Relaxed structures from a DFT study of a free-standing (201) film of 12 cation layers cut from antipolar orthorhombic (Pbca) HfO2; indexed on a 10.0 × 5.2 × 5.0 Å cell, bare

They can include metastable forms, forms that only their symmetry keeps from distorting, and reference structures, such as a clean host or a free molecule. Many lattices were held, and may come from another functional. Learned potentials proposed many of the starting structures, and made any amorphous part.

A film (48 Hf and 96 O atoms), relaxed in r2SCAN+rVV10:
144
Lattice="5.2154 0 0 0 14.1844 0 0 0 35" pbc="T T F"
O 2.578 5.32 6.998
O 2.511 12.439 7.061
O 3.91 9.105 7.402
O 3.872 1.997 7.51
Hf 2.789 0.124 7.826
O 1.415 1.735 7.809
Hf 2.818 7.223 7.848
O 1.396 8.808 7.773
Hf 2.6 10.531 7.83
Hf 2.624 3.547 7.899
O 4.708 6.878 8.441
O 4.584 14.075 8.74
Hf 5.136 1.989 9.25
O 4.026 11.045 9.177
O 4.093 3.938 9.259
Hf 5.095 9.017 9.27
O 2.093 6.307 9.405
O 1.345 3.705 9.494
O 1.38 10.766 9.485
O 1.907 13.697 9.451
Hf 0.206 5.592 9.799
Hf 0.192 12.505 9.776
O 3.162 8.612 9.9
O 3.286 1.829 10.441
O 0.479 7.697 10.705
O 0.666 1.313 11.06
O 3.953 12.816 11.141
Hf 2.82 3.791 11.224
O 3.861 5.679 11.183
Hf 2.862 10.84 11.211
Hf 2.421 7.313 11.335
Hf 2.427 0.195 11.395
O 4.723 10.116 11.48
O 1.293 12.439 11.509
O 1.334 5.298 11.576
O 2.043 9.337 12.196
O 4.555 3.599 12.327
O 3.863 0.426 12.908
O 1.992 2.983 12.875
O 3.964 7.504 12.896
Hf 5.037 5.639 13.032
Hf 0.181 1.931 13.121
Hf 0.188 9.06 13.095
Hf 5.027 12.694 13.066
O 1.352 0.089 13.216
O 1.273 7.174 13.246
O 3.245 11.639 13.229
O 0.629 11.063 13.892
O 3.26 5.393 14.118
O 3.984 2.2 14.691
O 0.659 4.798 14.678
Hf 2.79 7.415 14.739
O 3.867 9.28 14.66
Hf 2.791 0.349 14.806
Hf 2.443 3.711 14.905
Hf 2.432 10.833 14.916
O 1.251 1.863 14.997
O 1.361 8.965 15.003
O 4.572 13.424 15.013
O 1.967 12.851 15.584
O 4.579 7.182 15.853
O 1.966 6.62 16.44
O 3.981 11.069 16.44
O 3.861 3.987 16.462
Hf 5.045 9.19 16.505
Hf 5.043 2.13 16.578
Hf 0.194 5.509 16.661
Hf 0.199 12.629 16.707
O 3.261 1.023 16.789
O 1.378 3.643 16.778
O 1.26 10.754 16.79
O 0.661 0.45 17.366
O 3.269 8.979 17.635
O 3.985 5.785 18.223
O 0.653 8.406 18.212
O 3.868 12.859 18.211
Hf 2.802 3.92 18.339
Hf 2.807 10.984 18.294
Hf 2.436 7.298 18.423
Hf 2.438 0.239 18.496
O 1.253 5.442 18.538
O 4.574 2.809 18.561
O 1.373 12.544 18.561
O 1.971 2.247 19.148
O 4.574 10.762 19.418
O 3.969 0.464 19.998
O 3.858 7.566 20.004
O 1.964 10.189 19.988
Hf 5.051 5.718 20.096
Hf 5.04 12.781 20.086
Hf 0.183 9.08 20.195
O 1.259 0.148 20.341
Hf 0.183 2.014 20.261
O 3.267 4.631 20.322
O 1.376 7.229 20.31
O 0.652 4.036 20.883
O 3.237 12.551 21.11
O 3.881 2.254 21.755
O 3.96 9.34 21.785
O 0.637 11.974 21.773
Hf 2.796 0.368 21.907
Hf 2.789 7.498 21.879
Hf 2.419 10.918 21.935
Hf 2.429 3.79 21.968
O 1.357 1.925 22.105
O 4.6 6.446 22.126
O 1.256 9.003 22.093
O 1.948 5.83 22.673
O 4.651 0.092 22.805
O 3.942 4.131 23.424
O 3.9 11.174 23.492
O 2.115 13.498 23.522
Hf 5.035 9.233 23.606
Hf 5.029 2.116 23.665
O 1.254 3.749 23.817
Hf 0.212 5.637 23.777
Hf 0.254 12.773 23.79
O 3.275 8.115 23.941
O 1.346 10.797 23.86
O 3.087 1.731 24.295
O 0.679 7.6 24.56
O 0.554 0.818 25.102
Hf 2.814 3.836 25.201
Hf 2.8 11.108 25.226
O 3.952 5.723 25.507
O 4.514 9.916 25.549
O 3.988 12.847 25.516
O 4.7 3.122 25.595
Hf 2.487 0.411 25.73
O 1.486 5.49 25.741
Hf 2.528 7.439 25.751
O 1.418 12.568 25.824
O 1.976 9.537 26.26
O 2.101 2.55 26.559
Hf 0.016 5.881 27.102
O 4.004 0.619 27.227
Hf 0.21 2.205 27.152
O 4.023 7.693 27.192
Hf 0.182 9.304 27.175
Hf 5.207 13.082 27.171
O 1.265 7.431 27.491
O 1.302 0.323 27.598
O 5.119 11.173 27.94
O 5.187 4.108 28.002

A film (48 Hf and 96 O atoms), relaxed in r2SCAN+rVV10:
144
Lattice="5.2154 0 0 0 14.1844 0 0 0 35.1" pbc="T T F"
O 2.569 5.301 7.017
O 2.504 12.418 7.077
O 3.901 9.083 7.421
O 3.864 1.977 7.524
Hf 2.782 0.103 7.842
O 1.408 1.715 7.826
O 1.388 8.787 7.793
Hf 2.592 10.51 7.847
Hf 2.616 3.526 7.915
Hf 2.808 7.202 7.865
O 4.697 6.86 8.464
O 4.576 14.055 8.757
O 4.02 11.025 9.192
Hf 5.127 1.969 9.266
O 4.085 3.918 9.275
Hf 5.087 8.997 9.291
O 2.083 6.291 9.424
O 1.336 3.686 9.51
O 1.372 10.746 9.502
O 1.899 13.675 9.466
Hf 0.198 5.572 9.818
Hf 0.184 12.484 9.792
O 3.153 8.598 9.924
O 3.278 1.808 10.455
O 0.471 7.679 10.727
O 0.659 1.293 11.074
Hf 2.812 3.772 11.239
O 3.853 5.659 11.2
Hf 2.855 10.816 11.227
O 3.945 12.794 11.156
Hf 2.42 0.173 11.408
Hf 2.414 7.293 11.356
O 4.718 10.098 11.497
O 1.285 12.417 11.524
O 1.327 5.278 11.593
O 2.037 9.316 12.219
O 4.548 3.579 12.339
O 3.856 0.405 12.92
O 1.984 2.963 12.889
O 3.956 7.481 12.914
Hf 5.029 5.618 13.05
Hf 0.174 1.911 13.132
Hf 0.18 9.037 13.112
Hf 5.019 12.67 13.079
O 1.344 0.069 13.228
O 3.237 11.618 13.243
O 1.266 7.152 13.263
O 0.619 11.041 13.91
O 3.251 5.371 14.131
O 3.977 2.183 14.701
O 0.65 4.777 14.697
O 3.859 9.254 14.674
Hf 2.783 0.328 14.815
Hf 2.782 7.391 14.76
Hf 2.435 3.692 14.92
Hf 2.426 10.807 14.93
O 1.244 1.844 15.008
O 1.352 8.94 15.018
O 4.564 13.406 15.023
O 1.96 12.831 15.593
O 4.573 7.156 15.867
O 3.974 11.045 16.445
O 3.853 3.969 16.478
O 1.961 6.592 16.462
Hf 5.038 9.167 16.521
Hf 5.039 2.115 16.582
Hf 0.188 5.489 16.682
Hf 0.19 12.603 16.71
O 3.254 1.013 16.795
O 1.37 3.624 16.792
O 1.252 10.731 16.799
O 0.652 0.432 17.367
O 3.259 8.951 17.641
O 3.975 5.763 18.247
O 0.646 8.379 18.223
O 3.852 12.841 18.207
Hf 2.795 10.954 18.308
Hf 2.793 3.907 18.354
Hf 2.425 7.281 18.449
Hf 2.429 0.221 18.487
O 4.574 2.803 18.575
O 1.246 5.413 18.565
O 1.369 12.529 18.561
O 1.959 2.229 19.145
O 4.576 10.747 19.399
O 3.977 0.459 19.982
O 3.853 7.549 20.023
O 1.966 10.167 19.993
Hf 5.034 5.696 20.118
Hf 5.034 12.757 20.064
Hf 0.186 9.075 20.21
O 1.242 0.145 20.334
Hf 0.19 2.017 20.254
O 1.36 7.208 20.334
O 3.259 4.583 20.352
O 0.65 4.021 20.955
O 3.253 12.534 21.146
O 0.645 11.969 21.735
O 3.859 2.256 21.781
O 3.965 9.346 21.781
Hf 2.787 0.319 21.859
Hf 2.784 7.505 21.9
Hf 2.417 10.88 22.007
O 1.397 1.94 22.123
Hf 2.444 3.825 22.055
O 4.55 6.35 22.121
O 1.242 9.002 22.097
O 1.954 5.808 22.693
O 4.583 0.188 22.915
O 3.859 11.162 23.543
O 2.008 13.69 23.501
Hf 5.066 2.154 23.557
O 3.949 3.981 23.634
Hf 5.019 9.292 23.643
Hf 0.214 12.698 23.746
Hf 0.198 5.605 23.772
O 1.257 3.715 23.944
O 3.245 8.148 23.895
O 1.335 10.812 23.858
O 0.628 7.587 24.489
O 0.856 1.28 25.118
O 3.628 1.963 25.233
O 3.872 5.84 25.334
O 4.017 13.031 25.27
Hf 2.794 11.145 25.448
Hf 2.756 3.889 25.586
O 4.514 9.915 25.61
O 1.375 5.55 25.7
Hf 2.437 7.467 25.667
O 1.199 12.582 25.656
Hf 2.453 0.145 25.916
O 1.916 9.423 26.165
Hf 5.182 1.913 26.83
O 1.637 3.059 26.949
Hf 5.045 5.929 26.98
O 4.309 3.965 27.061
O 3.93 7.629 27.165
Hf 0.213 9.24 27.223
O 3.152 11.94 27.241
Hf 4.984 12.756 27.213
O 3.846 0.437 27.39
O 1.097 0.265 27.46
O 1.187 7.352 27.495
O 0.31 10.98 28.083

A film (48 Hf and 96 O atoms), relaxed in r2SCAN+rVV10:
144
Lattice="5.2154 0 0 0 14.1844 0 0 0 35.2" pbc="T T F"
O 2.917 12.606 7.023
O 3.792 2.052 7.611
O 3.701 9.136 7.647
O 1.234 8.966 7.715
Hf 2.818 0.162 7.882
O 1.32 1.774 7.94
Hf 2.373 10.83 7.892
O 0.543 11.651 7.863
O 1.697 5.438 8.043
Hf 2.434 3.475 8.125
O 4.24 6.342 8.157
Hf 2.57 7.489 8.276
O 4.52 14.165 8.94
Hf 5.057 9.255 9.191
Hf 5.041 1.936 9.437
O 3.979 3.853 9.406
O 3.804 11.004 9.449
Hf 0.145 5.514 9.521
O 1.903 13.673 9.495
Hf 0.183 12.442 9.656
O 1.261 3.564 9.771
O 1.406 10.555 9.835
O 1.017 7.439 9.872
O 3.459 8.121 9.989
O 3.233 1.816 10.618
O 0.635 1.256 11.21
O 3.863 5.687 11.165
O 3.939 12.773 11.247
Hf 2.803 3.798 11.334
Hf 2.819 10.886 11.36
Hf 2.408 0.109 11.462
O 1.339 5.422 11.474
Hf 2.456 7.248 11.552
O 4.612 9.893 11.605
O 1.248 12.424 11.562
O 1.971 9.213 12.19
O 4.559 3.595 12.415
O 3.847 0.4 13.008
O 1.939 3.056 12.987
O 4 7.459 12.988
Hf 5.05 5.576 13.056
Hf 5.021 12.704 13.099
Hf 0.174 1.898 13.204
O 1.354 0.057 13.323
O 1.249 7.145 13.329
Hf 0.175 9.081 13.25
O 3.251 11.613 13.371
O 0.642 11.051 13.96
O 3.255 5.38 14.157
O 3.965 2.196 14.772
O 0.649 4.823 14.763
O 3.846 9.251 14.777
Hf 2.791 0.325 14.894
Hf 2.793 7.38 14.863
Hf 2.423 3.707 14.993
Hf 2.424 10.825 15.044
O 1.242 1.855 15.082
O 1.365 8.939 15.128
O 4.569 13.418 15.111
O 1.964 12.838 15.704
O 4.562 7.168 15.971
O 3.851 3.989 16.55
O 1.965 6.595 16.547
O 3.973 11.052 16.544
Hf 5.033 9.176 16.628
Hf 5.032 2.124 16.653
Hf 0.184 5.495 16.767
Hf 0.182 12.626 16.795
O 3.252 1.029 16.881
O 1.364 3.64 16.866
O 1.241 10.743 16.899
O 0.648 0.45 17.456
O 3.256 8.963 17.745
O 3.972 5.773 18.335
O 0.645 8.384 18.32
O 3.849 12.855 18.301
Hf 2.791 3.918 18.434
Hf 2.79 10.972 18.406
Hf 2.425 7.289 18.548
Hf 2.426 0.237 18.572
O 4.572 2.818 18.654
O 1.243 5.424 18.651
O 1.365 12.546 18.656
O 1.955 2.245 19.23
O 4.572 10.759 19.496
O 3.973 0.473 20.072
O 3.85 7.558 20.118
O 1.961 10.18 20.089
Hf 5.03 5.705 20.208
Hf 5.032 12.772 20.156
Hf 0.185 2.033 20.338
Hf 0.183 9.087 20.307
O 1.239 0.162 20.424
O 3.256 4.59 20.437
O 1.358 7.216 20.429
O 0.647 4.033 21.043
O 3.25 12.547 21.24
O 0.643 11.985 21.829
Hf 2.783 0.332 21.95
O 3.857 2.268 21.872
O 3.962 9.356 21.877
Hf 2.781 7.515 21.996
Hf 2.442 3.836 22.145
Hf 2.414 10.893 22.102
O 1.393 1.954 22.213
O 4.546 6.357 22.213
O 1.239 9.013 22.192
O 1.951 5.817 22.786
O 4.578 0.2 23.01
Hf 5.063 2.165 23.649
O 3.856 11.173 23.638
O 2.005 13.704 23.595
O 3.946 3.991 23.727
Hf 5.016 9.303 23.739
Hf 0.211 12.711 23.84
Hf 0.195 5.614 23.866
O 1.254 3.726 24.036
O 3.243 8.157 23.99
O 1.331 10.824 23.953
O 0.625 7.597 24.583
O 0.852 1.292 25.211
O 3.625 1.974 25.329
O 3.869 5.849 25.429
O 4.014 13.042 25.365
Hf 2.791 11.155 25.544
Hf 2.753 3.899 25.68
O 4.51 9.924 25.705
O 1.372 5.56 25.795
Hf 2.434 7.476 25.763
O 1.197 12.593 25.751
Hf 2.45 0.157 26.009
O 1.912 9.432 26.26
Hf 5.178 1.923 26.925
O 1.633 3.071 27.044
Hf 5.042 5.938 27.075
O 4.305 3.975 27.157
O 3.927 7.638 27.261
Hf 0.21 9.25 27.318
O 3.151 11.946 27.337
Hf 4.981 12.767 27.308
O 3.843 0.447 27.485
O 1.094 0.276 27.553
O 1.184 7.361 27.59
O 0.31 10.991 28.177
